Relaxed structures: β-Al1.25Ga0.75O3/β-Ga2O3 on β-AlGaO3(−201)

Each layer is strained to the substrate's lattice, and an alloy is one ordered cell. In a superlattice, the layers' middles were held while the interfaces relaxed.

A superlattice of the two layers (Al15Ga33O72), relaxed in r2SCAN:
120
Lattice="14.4621 0 0 0 2.974 0 5.8119 0 28.0221" pbc="T T T"
O 12.885 0 0.945
O 5.558 1.487 0.932
O 3.268 0 0.95
O 10.546 1.487 0.964
O 8.079 0 1.182
O 0.781 1.487 1.227
Al 14.447 0 1.761
Ga 7.184 1.487 1.759
Ga 3.398 0 2.808
Ga 10.626 1.487 2.822
O 9.721 0 3.402
O 2.499 1.487 3.375
O 5.031 0 3.628
O 14.601 0 3.563
O 7.346 1.487 3.619
O 12.284 1.487 3.597
Al 12.949 0 4.546
Al 8.29 0 4.586
Al 1.099 1.487 4.589
Al 5.666 1.487 4.597
O 1.794 0 5.541
O 13.893 1.487 5.533
O 6.617 0 5.553
O 8.944 1.487 5.555
O 11.515 0 5.741
O 4.203 1.487 5.79
Al 3.386 0 6.326
Ga 10.609 1.487 6.324
Ga 6.783 0 7.408
Ga 14.011 1.487 7.399
O 13.109 0 7.98
O 5.884 1.487 7.964
O 3.525 0 8.131
O 8.418 0 8.213
O 10.738 1.487 8.19
O 15.667 1.487 8.174
Al 16.334 0 9.119
Al 11.677 0 9.162
Al 4.482 1.487 9.158
Al 9.054 1.487 9.175
O 5.173 0 10.118
O 10.005 0 10.129
O 2.818 1.487 10.1
O 12.33 1.487 10.136
O 14.9 0 10.325
O 7.589 1.487 10.377
Al 6.763 0 10.904
Ga 13.995 1.487 10.915
Ga 10.21 0 11.982
Ga 2.96 1.487 11.961
O 16.537 0 12.539
O 9.318 1.487 12.545
O 6.853 0 12.708
O 11.824 0 12.813
O 4.575 1.487 12.792
O 14.101 1.487 12.781
Al 5.214 0 13.748
Ga 15.092 0 13.795
Ga 7.845 1.487 13.759
Al 12.448 1.487 13.784
O 6.115 1.487 14.747
O 8.489 0 14.815
O 13.347 0 14.779
O 15.739 1.487 14.84
O 3.808 0 14.973
O 11.025 1.487 14.983
Ga 10.149 0 15.601
Ga 17.407 1.487 15.604
Ga 13.553 0 16.629
Ga 6.323 1.487 16.605
O 5.47 0 17.231
O 12.7 1.487 17.245
O 15.187 0 17.433
O 7.953 1.487 17.424
O 10.306 0 17.459
O 17.544 1.487 17.461
Ga 4.026 0 18.502
Ga 8.571 0 18.482
Ga 11.257 1.487 18.502
Ga 15.805 1.487 18.486
O 16.753 0 19.518
O 9.522 1.487 19.518
O 11.872 0 19.563
O 4.641 1.487 19.563
O 7.129 0 19.756
O 14.36 1.487 19.756
Ga 13.505 0 20.381
Ga 6.274 1.487 20.381
Ga 16.925 0 21.37
Ga 9.694 1.487 21.37
O 8.84 0 21.995
O 16.071 1.487 21.995
O 13.678 0 22.233
O 18.558 0 22.188
O 6.447 1.487 22.233
O 11.327 1.487 22.188
Ga 11.942 0 23.249
Ga 19.173 1.487 23.249
Ga 7.396 0 23.266
Ga 14.631 1.487 23.272
O 5.659 0 24.285
O 15.252 0 24.326
O 8.012 1.487 24.324
O 12.891 1.487 24.292
O 10.499 0 24.511
O 17.731 1.487 24.512
Ga 16.884 0 25.146
Ga 9.646 1.487 25.133
Ga 5.794 0 26.139
Ga 13.038 1.487 26.15
O 12.166 0 26.775
O 19.396 1.487 26.761
O 7.444 0 26.937
O 14.706 1.487 26.917
O 17.104 0 26.998
O 9.84 1.487 26.984
Al 10.74 0 27.971
Ga 15.359 0 27.963
Ga 8.074 1.487 27.986
Al 18.025 1.487 28.011
